Relaxed structures from a DFT study of CF2 adsorbed on amorphous SiO2 with 2.1 OSiMe3 and 2.1 OH per nm²

They can include metastable forms and reference structures, such as a clean host or a free molecule. Learned potentials proposed many of the starting structures, and made any amorphous part.

A slab (C10F2H36O60Si32), relaxed in r2SCAN+rVV10 with the first 34 atoms held:
140
Lattice="12.0481 0 0 -0.1842 12.0409 0 0 0 31" pbc="T T F"
H 6.495 8.504 5
H 1.397 2.37 5.221
H 5.891 4.253 5.189
H 11.44 11.547 5.236
O 0.269 11.591 5.618
O 0.771 2.226 5.933
O 8.161 3.645 6.092
H 10.633 4.226 6.212
Si 6.606 3.958 6.436
Si 6.571 8.685 6.449
Si 0.771 0.764 6.654
O 7.192 10.182 6.744
H 2.94 4.14 6.884
Si 9.444 3.98 7.027
O 5.941 2.668 7.147
O 7.549 7.546 7.092
O 5.076 8.57 7.086
O 2.237 0.405 7.21
O 6.488 5.182 7.481
O 9.145 0.083 7.704
O 11.695 0.874 7.784
O 9.067 5.368 7.81
O 3.884 10.753 7.875
O 9.703 2.679 7.951
Si 7.654 6.183 7.968
Si 7.948 10.878 8
Si 3.326 0.06 8.346
Si 10.2 1.178 8.301
Si 4.285 9.267 8.312
O 8.806 9.659 8.647
O 2.967 8.441 8.835
O 6.863 11.426 9.101
O 5.329 9.28 9.562
O 2.308 11.819 9.685
Si 3.014 4.297 8.331
O 3.023 5.894 8.458
O 4.473 1.161 8.659
Si 5.364 2.513 8.665
O 4.382 3.742 8.991
O 1.802 3.606 9.158
O 7.308 6.454 9.521
Si 2.853 7.019 9.573
O 6.539 2.613 9.79
O 10.337 1.098 9.907
Si 9.195 9.475 10.213
O 1.409 6.783 10.275
O 10.673 10.023 10.479
O 11.737 3.261 10.567
O 4.136 7.028 10.58
Si 1.305 3.321 10.677
O 9.005 7.966 10.727
Si 7.096 11.483 10.702
O 9.041 3.167 10.789
Si 10.456 2.355 10.938
Si 4.967 8.398 10.915
Si 7.604 2.434 11.001
Si 7.666 7.076 10.961
Si 1.998 0.3 11.131
O 7.937 0.853 11.077
O 8.163 10.349 11.106
O 1.982 1.932 11.216
O 0.301 11.854 11.342
O 6.405 7.966 11.523
O 1.703 4.582 11.649
Si 1.168 6.124 11.746
O 5.836 11.279 11.694
O 3.962 9.257 11.844
Si 11.401 10.637 11.783
O 7.978 5.964 12.071
O 11.705 6.143 12.335
O 0.257 9.409 12.321
O 2.727 11.617 12.265
O 10.72 1.833 12.435
O 7.076 2.782 12.494
O 1.932 7.201 12.713
O 10.31 11.263 12.829
Si 3.352 10.278 12.941
Si 1.133 8.494 13.333
H 7.901 10.184 13.287
Si 5.936 11.254 13.343
Si 10.273 0.714 13.506
H 4.315 3.146 13.696
Si 8.368 6.032 13.656
Si 7.321 1.865 13.831
O 9.703 6.957 13.816
O 6.183 0.728 13.866
O 8.733 1.073 13.883
H 5.083 4.73 13.854
Si 11.257 6.541 13.872
O 2.28 9.493 13.886
O 7.136 10.308 13.861
O 4.544 10.698 13.931
H 6.499 7.253 14.149
O 8.787 4.588 14.214
C 4.563 3.942 14.404
O 0.069 7.858 14.368
O 7.149 6.644 14.523
H 8.141 4.07 14.723
O 11.165 0.775 14.834
H 3.62 4.36 14.765
O 11.607 5.336 14.856
O 7.076 2.788 15.137
C 4.541 7.804 15.068
H 10.55 9.679 15.229
F 3.551 7.016 15.39
H 9.074 10.51 15.73
H 1.274 11.009 15.747
Si 5.604 3.297 15.805
H 4.504 1.079 15.926
H 0.583 2.72 15.867
C 10.117 10.322 15.998
F 4.714 8.567 16.1
H 1.906 3.849 16.163
Si 11.067 11.906 16.232
C 0.922 3.53 16.515
Si 11.771 4.95 16.459
C 4.794 1.849 16.643
H 9.681 3.632 16.628
H 6.532 5.463 16.55
C 0.82 11.586 16.556
H 1.562 0.48 16.653
H 10.113 9.753 16.933
C 6.046 4.614 17.035
H 9.403 5.325 17.038
H 1.363 6.744 16.962
C 10.104 4.494 17.147
H 3.892 2.178 17.167
H 11.767 7.285 17.291
H 9.438 1.102 17.365
H 5.459 1.393 17.381
C 0.398 6.432 17.367
H 1.042 3.135 17.527
H 5.146 4.98 17.537
H 0.956 11.018 17.48
C 10.474 0.849 17.607
H 11.009 1.78 17.797
H 6.718 4.224 17.803
H 10.172 4.251 18.211
H 0.534 6.207 18.428
H 10.467 0.27 18.533

A slab (C10F2H36O60Si32), relaxed in r2SCAN+rVV10 with the first 34 atoms held:
140
Lattice="12.0481 0 0 -0.1842 12.0409 0 0 0 31" pbc="T T F"
H 6.495 8.504 5
H 1.397 2.37 5.221
H 5.891 4.253 5.189
H 11.44 11.547 5.236
O 0.269 11.591 5.618
O 0.771 2.226 5.933
O 8.161 3.645 6.092
H 10.633 4.226 6.212
Si 6.606 3.958 6.436
Si 6.571 8.685 6.449
Si 0.771 0.764 6.654
O 7.192 10.182 6.744
H 2.94 4.14 6.884
Si 9.444 3.98 7.027
O 5.941 2.668 7.147
O 7.549 7.546 7.092
O 5.076 8.57 7.086
O 2.237 0.405 7.21
O 6.488 5.182 7.481
O 9.145 0.083 7.704
O 11.695 0.874 7.784
O 9.067 5.368 7.81
O 3.884 10.753 7.875
O 9.703 2.679 7.951
Si 7.654 6.183 7.968
Si 7.948 10.878 8
Si 3.326 0.06 8.346
Si 10.2 1.178 8.301
Si 4.285 9.267 8.312
O 8.806 9.659 8.647
O 2.967 8.441 8.835
O 6.863 11.426 9.101
O 5.329 9.28 9.562
O 2.308 11.819 9.685
Si 3.018 4.297 8.33
O 3.031 5.894 8.451
O 4.473 1.161 8.66
Si 5.365 2.512 8.666
O 4.385 3.741 8.992
O 1.805 3.606 9.157
O 7.317 6.44 9.529
Si 2.854 7.017 9.568
O 6.539 2.609 9.796
O 10.34 1.096 9.907
Si 9.201 9.472 10.211
O 1.408 6.774 10.262
O 10.679 10.023 10.474
O 11.74 3.26 10.565
O 4.137 7.025 10.576
Si 1.308 3.321 10.677
O 9.007 7.963 10.723
Si 7.102 11.477 10.701
O 9.043 3.165 10.788
Si 10.459 2.355 10.936
Si 4.963 8.397 10.91
Si 7.608 2.428 11.003
Si 7.663 7.079 10.967
Si 2.007 0.298 11.135
O 7.94 0.848 11.079
O 8.175 10.351 11.104
O 1.982 1.931 11.216
O 0.314 11.842 11.36
O 6.406 7.985 11.508
O 1.706 4.581 11.648
Si 1.169 6.126 11.738
O 5.847 11.267 11.698
O 3.955 9.257 11.834
Si 11.402 10.628 11.786
O 7.962 6.007 12.122
O 11.709 6.146 12.329
O 0.236 9.391 12.333
O 2.751 11.628 12.266
O 10.72 1.835 12.435
O 7.094 2.769 12.504
O 1.938 7.208 12.693
O 10.303 11.259 12.825
Si 3.355 10.275 12.938
Si 1.139 8.488 13.335
H 7.962 10.249 13.341
Si 5.947 11.22 13.344
Si 10.286 0.711 13.507
H 4.257 3.181 13.666
H 5.168 4.694 13.713
Si 8.326 6.222 13.707
Si 7.331 1.849 13.839
O 9.731 7.039 13.793
O 7.135 10.228 13.84
O 6.216 0.687 13.88
O 8.749 1.065 13.901
Si 11.26 6.548 13.866
O 2.272 9.506 13.876
O 4.561 10.658 13.93
F 4.413 7.412 14.214
H 7.022 7.989 14.234
C 4.589 3.992 14.32
O 8.606 4.824 14.423
O 0.103 7.835 14.384
O 7.172 7.065 14.471
H 7.945 4.189 14.742
H 3.699 4.523 14.668
O 11.191 0.763 14.825
O 11.544 5.319 14.837
O 7.059 2.788 15.125
H 10.553 9.68 15.21
C 4.059 7.363 15.466
H 1.306 10.984 15.72
H 0.561 2.679 15.761
Si 5.589 3.355 15.755
H 9.096 10.516 15.763
H 4.468 1.156 15.921
H 1.911 3.801 15.951
C 10.146 10.316 15.997
F 4.778 8.274 16.054
Si 11.108 11.895 16.224
C 0.957 3.487 16.381
Si 11.823 4.923 16.424
H 6.54 5.544 16.42
C 0.862 11.568 16.529
H 1.607 0.461 16.613
C 4.741 1.948 16.621
H 9.712 3.656 16.686
H 1.489 6.663 16.825
C 6.059 4.708 16.933
H 10.163 9.736 16.924
H 3.825 2.301 17.102
C 10.196 4.483 17.21
H 9.514 5.336 17.174
C 0.542 6.38 17.291
H 11.933 7.252 17.267
H 9.499 1.103 17.379
H 5.378 1.515 17.394
H 1.154 3.092 17.381
H 5.169 5.096 17.435
H 1.005 11.007 17.455
C 10.536 0.842 17.606
H 6.746 4.34 17.7
H 11.081 1.769 17.789
H 10.326 4.197 18.257
H 0.741 6.141 18.339
H 10.537 0.263 18.533

A slab (C10F2H36O60Si32), relaxed in r2SCAN+rVV10 with the first 34 atoms held:
140
Lattice="12.0481 0 0 -0.1842 12.0409 0 0 0 31" pbc="T T F"
H 6.495 8.504 5
H 1.397 2.37 5.221
H 5.891 4.253 5.189
H 11.44 11.547 5.236
O 0.269 11.591 5.618
O 0.771 2.226 5.933
O 8.161 3.645 6.092
H 10.633 4.226 6.212
Si 6.606 3.958 6.436
Si 6.571 8.685 6.449
Si 0.771 0.764 6.654
O 7.192 10.182 6.744
H 2.94 4.14 6.884
Si 9.444 3.98 7.027
O 5.941 2.668 7.147
O 7.549 7.546 7.092
O 5.076 8.57 7.086
O 2.237 0.405 7.21
O 6.488 5.182 7.481
O 9.145 0.083 7.704
O 11.695 0.874 7.784
O 9.067 5.368 7.81
O 3.884 10.753 7.875
O 9.703 2.679 7.951
Si 7.654 6.183 7.968
Si 7.948 10.878 8
Si 3.326 0.06 8.346
Si 10.2 1.178 8.301
Si 4.285 9.267 8.312
O 8.806 9.659 8.647
O 2.967 8.441 8.835
O 6.863 11.426 9.101
O 5.329 9.28 9.562
O 2.308 11.819 9.685
Si 3.014 4.297 8.331
O 3.021 5.894 8.451
O 4.473 1.162 8.661
Si 5.365 2.514 8.668
O 4.383 3.744 8.989
O 1.805 3.605 9.162
O 7.324 6.43 9.534
Si 2.854 7.017 9.569
O 6.531 2.618 9.809
O 10.331 1.088 9.906
Si 9.205 9.47 10.21
O 1.411 6.782 10.27
O 10.689 10.01 10.465
O 11.734 3.25 10.558
O 4.142 7.021 10.569
Si 1.301 3.317 10.679
O 9.006 7.963 10.723
Si 7.103 11.476 10.7
O 9.042 3.163 10.79
Si 10.454 2.346 10.934
Si 4.963 8.395 10.908
Si 7.604 2.434 11.014
Si 7.663 7.079 10.97
Si 2.012 0.294 11.139
O 7.925 0.852 11.085
O 8.187 10.361 11.1
O 1.978 1.928 11.22
O 0.321 11.832 11.361
O 6.409 7.995 11.497
O 1.679 4.581 11.653
Si 1.156 6.13 11.74
O 5.846 11.254 11.691
O 3.952 9.243 11.839
Si 11.417 10.609 11.777
O 7.945 6.027 12.152
O 11.686 6.185 12.308
O 0.256 9.372 12.314
O 2.76 11.621 12.267
O 10.72 1.822 12.431
O 7.12 2.78 12.527
O 1.941 7.186 12.713
O 10.317 11.235 12.819
Si 3.358 10.265 12.944
Si 1.147 8.48 13.338
Si 5.949 11.217 13.335
H 7.997 10.314 13.374
Si 10.298 0.687 13.496
Si 8.265 6.346 13.733
Si 7.349 1.831 13.845
Si 11.232 6.575 13.849
O 9.71 7.086 13.797
O 7.149 10.234 13.829
O 6.219 0.685 13.863
O 8.754 1.02 13.883
O 2.272 9.503 13.879
O 4.572 10.645 13.928
H 7.044 8.235 14.088
O 7.129 7.313 14.376
O 0.093 7.845 14.38
H 4.464 4.248 14.582
O 8.429 5.018 14.602
H 7.804 4.285 14.703
O 11.207 0.75 14.81
O 11.509 5.324 14.794
O 7.125 2.748 15.146
H 10.547 9.683 15.218
H 5.567 5.407 15.334
C 4.94 4.534 15.525
H 4.242 1.38 15.586
H 0.539 2.631 15.601
H 1.933 3.714 15.606
H 1.313 10.953 15.734
H 9.101 10.532 15.779
C 10.15 10.325 16.007
Si 5.897 3.113 16.246
C 1.03 3.433 16.155
H 4.148 4.846 16.212
Si 11.124 11.896 16.22
Si 11.953 4.903 16.336
C 4.799 1.633 16.489
C 0.876 11.563 16.527
H 1.629 0.453 16.585
H 1.714 6.589 16.557
H 5.364 0.748 16.79
H 9.816 3.752 16.774
F 7.181 8.861 16.846
C 7.716 7.671 16.935
H 10.164 9.74 16.931
H 1.341 3.039 17.127
C 0.822 6.32 17.127
H 0.195 7.211 17.199
H 9.538 1.166 17.336
H 4.075 1.85 17.28
C 10.391 4.536 17.27
H 9.767 5.434 17.292
F 6.715 6.889 17.258
H 1.017 11.025 17.469
C 10.562 0.874 17.585
H 7.475 4.388 17.647
H 11.132 1.786 17.768
C 6.77 3.573 17.816
H 1.139 6.05 18.138
H 7.329 2.724 18.218
H 10.583 4.225 18.3
H 10.529 0.305 18.518
H 6.058 3.897 18.578

A slab (C10F2H36O60Si32), relaxed in r2SCAN+rVV10 with the first 34 atoms held:
140
Lattice="12.0481 0 0 -0.1842 12.0409 0 0 0 31" pbc="T T F"
H 6.495 8.504 5
H 1.397 2.37 5.221
H 5.891 4.253 5.189
H 11.44 11.547 5.236
O 0.269 11.591 5.618
O 0.771 2.226 5.933
O 8.161 3.645 6.092
H 10.633 4.226 6.212
Si 6.606 3.958 6.436
Si 6.571 8.685 6.449
Si 0.771 0.764 6.654
O 7.192 10.182 6.744
H 2.94 4.14 6.884
Si 9.444 3.98 7.027
O 5.941 2.668 7.147
O 7.549 7.546 7.092
O 5.076 8.57 7.086
O 2.237 0.405 7.21
O 6.488 5.182 7.481
O 9.145 0.083 7.704
O 11.695 0.874 7.784
O 9.067 5.368 7.81
O 3.884 10.753 7.875
O 9.703 2.679 7.951
Si 7.654 6.183 7.968
Si 7.948 10.878 8
Si 3.326 0.06 8.346
Si 10.2 1.178 8.301
Si 4.285 9.267 8.312
O 8.806 9.659 8.647
O 2.967 8.441 8.835
O 6.863 11.426 9.101
O 5.329 9.28 9.562
O 2.308 11.819 9.685
Si 3.016 4.295 8.332
O 3.025 5.892 8.452
O 4.473 1.161 8.66
Si 5.366 2.512 8.666
O 4.384 3.742 8.991
O 1.805 3.605 9.164
O 7.319 6.439 9.528
Si 2.859 7.017 9.568
O 6.539 2.611 9.797
O 10.339 1.093 9.907
Si 9.202 9.472 10.21
O 1.417 6.782 10.272
O 10.683 10.022 10.465
O 11.738 3.253 10.57
O 4.146 7.022 10.571
Si 1.306 3.316 10.682
O 9.012 7.963 10.721
Si 7.101 11.477 10.702
O 9.044 3.162 10.795
Si 10.457 2.347 10.941
Si 4.97 8.394 10.91
Si 7.605 2.429 11.007
Si 7.669 7.078 10.966
Si 2.012 0.293 11.139
O 7.939 0.849 11.077
O 8.176 10.351 11.102
O 1.982 1.927 11.221
O 0.321 11.834 11.366
O 6.414 7.985 11.505
O 1.693 4.579 11.655
Si 1.169 6.126 11.741
O 5.848 11.27 11.701
O 3.963 9.242 11.846
Si 11.405 10.619 11.78
O 7.97 6.004 12.117
O 11.699 6.17 12.312
O 0.236 9.374 12.32
O 2.761 11.619 12.263
O 10.721 1.821 12.438
O 7.09 2.77 12.506
O 1.941 7.191 12.715
O 10.303 11.244 12.818
Si 3.362 10.268 12.945
Si 1.142 8.488 13.332
H 7.962 10.256 13.329
Si 5.947 11.226 13.348
Si 10.278 0.693 13.503
Si 8.311 6.233 13.706
Si 7.327 1.849 13.843
H 4.316 3.447 13.759
Si 11.246 6.564 13.848
O 9.718 7.054 13.798
O 7.142 10.242 13.839
O 6.206 0.694 13.885
O 8.74 1.051 13.887
H 5.256 4.937 13.935
O 2.268 9.506 13.873
O 4.566 10.655 13.934
H 6.988 7.993 14.229
O 8.611 4.845 14.435
O 7.136 7.065 14.445
O 0.099 7.84 14.384
C 4.676 4.187 14.479
H 7.96 4.186 14.726
O 11.173 0.735 14.828
O 11.552 5.325 14.806
H 3.806 4.695 14.903
O 7.091 2.791 15.13
H 10.495 9.665 15.207
H 0.409 2.578 15.7
H 1.836 3.617 15.713
H 2.208 6.705 15.712
Si 5.675 3.408 15.842
H 9.042 10.507 15.763
H 1.258 10.923 15.753
H 4.42 1.273 15.908
C 10.09 10.299 15.998
C 0.915 3.376 16.247
Si 11.068 11.868 16.232
Si 11.861 4.861 16.361
H 1.572 0.402 16.64
C 4.763 2.003 16.643
H 6.759 5.498 16.587
C 0.813 11.518 16.554
H 9.701 3.738 16.73
C 2.07 6.59 16.792
H 10.102 9.715 16.923
H 0.072 7.205 17.049
C 6.268 4.654 17.077
H 3.886 2.389 17.171
H 1.194 3.002 17.235
C 10.258 4.53 17.233
H 9.626 5.422 17.233
F 2.908 5.571 17.201
C 0.667 6.304 17.228
H 9.464 1.12 17.344
H 5.388 1.482 17.372
F 2.552 7.73 17.383
H 0.942 10.957 17.483
C 10.489 0.834 17.597
H 5.423 5.05 17.644
H 11.052 1.746 17.794
H 6.973 4.206 17.782
H 10.422 4.23 18.271
H 0.684 6.135 18.31
H 10.452 0.256 18.524

A slab (C10F2H36O60Si32), relaxed in r2SCAN+rVV10 with the first 34 atoms held:
140
Lattice="12.0481 0 0 -0.1842 12.0409 0 0 0 31" pbc="T T F"
H 6.495 8.504 5
H 1.397 2.37 5.221
H 5.891 4.253 5.189
H 11.44 11.547 5.236
O 0.269 11.591 5.618
O 0.771 2.226 5.933
O 8.161 3.645 6.092
H 10.633 4.226 6.212
Si 6.606 3.958 6.436
Si 6.571 8.685 6.449
Si 0.771 0.764 6.654
O 7.192 10.182 6.744
H 2.94 4.14 6.884
Si 9.444 3.98 7.027
O 5.941 2.668 7.147
O 7.549 7.546 7.092
O 5.076 8.57 7.086
O 2.237 0.405 7.21
O 6.488 5.182 7.481
O 9.145 0.083 7.704
O 11.695 0.874 7.784
O 9.067 5.368 7.81
O 3.884 10.753 7.875
O 9.703 2.679 7.951
Si 7.654 6.183 7.968
Si 7.948 10.878 8
Si 3.326 0.06 8.346
Si 10.2 1.178 8.301
Si 4.285 9.267 8.312
O 8.806 9.659 8.647
O 2.967 8.441 8.835
O 6.863 11.426 9.101
O 5.329 9.28 9.562
O 2.308 11.819 9.685
Si 3.015 4.298 8.332
O 3.023 5.895 8.454
O 4.473 1.162 8.66
Si 5.365 2.513 8.666
O 4.384 3.743 8.991
O 1.805 3.611 9.166
O 7.321 6.436 9.531
Si 2.856 7.019 9.571
O 6.539 2.612 9.797
O 10.338 1.091 9.907
Si 9.203 9.47 10.21
O 1.415 6.784 10.276
O 10.684 10.019 10.46
O 11.739 3.251 10.569
O 4.143 7.024 10.574
Si 1.306 3.321 10.684
O 9.01 7.962 10.724
Si 7.103 11.476 10.701
O 9.046 3.162 10.79
Si 10.459 2.345 10.94
Si 4.967 8.397 10.912
Si 7.609 2.429 11.003
Si 7.667 7.076 10.969
Si 2.011 0.299 11.137
O 7.938 0.849 11.078
O 8.179 10.351 11.102
O 1.988 1.934 11.221
O 0.316 11.848 11.355
O 6.412 7.985 11.504
O 1.684 4.585 11.66
Si 1.161 6.134 11.747
O 5.848 11.265 11.697
O 3.961 9.247 11.846
Si 11.413 10.623 11.769
O 7.96 6.003 12.127
O 11.69 6.18 12.317
O 0.265 9.389 12.294
O 2.757 11.625 12.263
O 10.721 1.821 12.438
O 7.101 2.775 12.505
O 1.936 7.195 12.722
O 10.308 11.241 12.81
Si 3.36 10.274 12.945
Si 1.144 8.501 13.33
H 7.968 10.261 13.348
Si 5.948 11.224 13.344
Si 10.284 0.687 13.5
H 4.259 3.271 13.723
Si 8.293 6.253 13.715
Si 7.335 1.846 13.837
H 5.176 4.78 13.836
O 9.704 7.063 13.8
O 7.137 10.234 13.838
O 6.212 0.693 13.875
O 8.745 1.048 13.889
Si 11.239 6.593 13.85
O 2.27 9.515 13.878
O 4.565 10.661 13.933
H 6.99 8.038 14.214
C 4.607 4.045 14.412
O 7.124 7.108 14.436
O 0.074 7.882 14.367
O 8.576 4.887 14.495
H 7.927 4.205 14.736
O 11.18 0.723 14.822
H 3.726 4.56 14.805
O 11.543 5.37 14.83
O 7.081 2.789 15.122
H 10.441 9.69 15.231
H 1.824 3.409 15.496
H 0.272 2.598 15.685
Si 5.628 3.347 15.804
H 8.995 10.537 15.798
H 1.207 10.879 15.839
H 4.476 1.156 15.916
C 10.043 10.323 16.026
C 0.943 3.329 16.139
H 2.168 6.334 16.161
Si 11.032 11.883 16.248
Si 0.115 4.978 16.312
H 6.556 5.53 16.505
H 1.542 0.399 16.648
C 4.788 1.915 16.636
H 9.303 6.308 16.648
C 0.769 11.521 16.607
C 1.336 6.263 16.868
H 10.061 9.731 16.946
C 6.121 4.664 17.008
H 0.884 7.25 16.959
H 1.271 2.944 17.108
H 10.067 4.005 17.131
H 3.898 2.26 17.168
H 9.449 1.237 17.262
H 5.446 1.439 17.366
C 10.693 4.833 17.479
C 10.445 0.903 17.569
H 5.243 5.014 17.558
C 9.821 6.048 17.575
H 0.877 11.008 17.565
H 6.843 4.299 17.741
H 11.046 1.789 17.782
H 1.752 5.992 17.842
F 10.56 7.147 17.961
H 10.335 0.343 18.5
H 11.038 4.583 18.488
F 8.863 5.886 18.547

A slab (C9H36O60Si32), relaxed in r2SCAN+rVV10 with the first 34 atoms held:
137
Lattice="12.0481 0 0 -0.1842 12.0409 0 0 0 31" pbc="T T F"
H 6.495 8.504 5
H 1.397 2.37 5.221
H 5.891 4.253 5.189
H 11.44 11.547 5.236
O 0.269 11.591 5.618
O 0.771 2.226 5.933
O 8.161 3.645 6.092
H 10.633 4.226 6.212
Si 6.606 3.958 6.436
Si 6.571 8.685 6.449
Si 0.771 0.764 6.654
O 7.192 10.182 6.744
H 2.94 4.14 6.884
Si 9.444 3.98 7.027
O 5.941 2.668 7.147
O 7.549 7.546 7.092
O 5.076 8.57 7.086
O 2.237 0.405 7.21
O 6.488 5.182 7.481
O 9.145 0.083 7.704
O 11.695 0.874 7.784
O 9.067 5.368 7.81
O 3.884 10.753 7.875
O 9.703 2.679 7.951
Si 7.654 6.183 7.968
Si 7.948 10.878 8
Si 3.326 0.06 8.346
Si 10.2 1.178 8.301
Si 4.285 9.267 8.312
O 8.806 9.659 8.647
O 2.967 8.441 8.835
O 6.863 11.426 9.101
O 5.329 9.28 9.562
O 2.308 11.819 9.685
Si 3.015 4.297 8.332
O 3.024 5.893 8.453
O 4.473 1.161 8.66
Si 5.365 2.513 8.666
O 4.384 3.743 8.991
O 1.805 3.605 9.163
O 7.318 6.44 9.528
Si 2.856 7.017 9.57
O 6.537 2.612 9.799
O 10.337 1.093 9.907
Si 9.203 9.472 10.21
O 1.415 6.781 10.274
O 10.684 10.019 10.467
O 11.738 3.253 10.567
O 4.144 7.023 10.572
Si 1.306 3.317 10.681
O 9.011 7.963 10.721
Si 7.102 11.477 10.701
O 9.043 3.163 10.793
Si 10.457 2.348 10.938
Si 4.968 8.395 10.91
Si 7.606 2.429 11.007
Si 7.668 7.078 10.966
Si 2.011 0.295 11.138
O 7.937 0.849 11.078
O 8.178 10.353 11.103
O 1.983 1.928 11.221
O 0.319 11.837 11.362
O 6.412 7.986 11.506
O 1.693 4.579 11.655
Si 1.167 6.127 11.745
O 5.848 11.266 11.699
O 3.963 9.244 11.846
Si 11.411 10.617 11.78
O 7.966 6.003 12.118
O 11.699 6.167 12.32
O 0.25 9.378 12.316
O 2.758 11.62 12.264
O 10.721 1.823 12.435
O 7.095 2.77 12.509
O 1.942 7.193 12.715
O 10.312 11.243 12.822
Si 3.359 10.268 12.945
Si 1.143 8.486 13.337
H 7.959 10.246 13.329
Si 5.947 11.222 13.345
Si 10.286 0.693 13.501
Si 8.31 6.231 13.707
Si 7.335 1.841 13.84
H 4.27 3.43 13.813
O 9.714 7.053 13.797
O 7.139 10.235 13.839
O 6.21 0.69 13.882
O 8.745 1.044 13.888
Si 11.245 6.565 13.857
O 2.269 9.506 13.878
O 4.564 10.657 13.934
H 5.249 4.896 13.973
H 6.979 7.984 14.222
O 8.605 4.842 14.435
O 7.131 7.059 14.448
O 0.09 7.849 14.381
C 4.661 4.159 14.527
H 7.953 4.185 14.726
O 11.183 0.746 14.824
O 11.539 5.33 14.819
H 3.809 4.691 14.959
O 7.095 2.777 15.133
H 10.518 9.674 15.224
H 0.472 2.629 15.703
H 1.88 3.685 15.797
H 9.06 10.518 15.765
H 1.271 10.947 15.761
H 4.462 1.202 15.904
Si 5.679 3.357 15.862
C 10.108 10.314 16.007
Si 11.078 11.888 16.231
C 0.939 3.424 16.287
Si 11.87 4.907 16.386
H 1.579 0.438 16.63
C 4.795 1.926 16.65
H 6.731 5.454 16.634
C 0.826 11.549 16.557
H 9.726 3.727 16.734
H 1.622 6.582 16.725
H 10.116 9.737 16.936
C 6.258 4.595 17.115
H 3.913 2.281 17.191
C 10.261 4.532 17.24
H 9.612 5.412 17.229
C 0.687 6.326 17.23
H 0.065 7.224 17.241
H 9.471 1.133 17.345
H 1.177 3.029 17.279
H 5.437 1.406 17.364
H 0.957 11.002 17.494
C 10.498 0.855 17.595
H 5.414 4.967 17.7
H 11.055 1.773 17.784
H 6.977 4.151 17.808
H 10.419 4.241 18.281
H 0.924 6.07 18.266
H 10.47 0.281 18.525
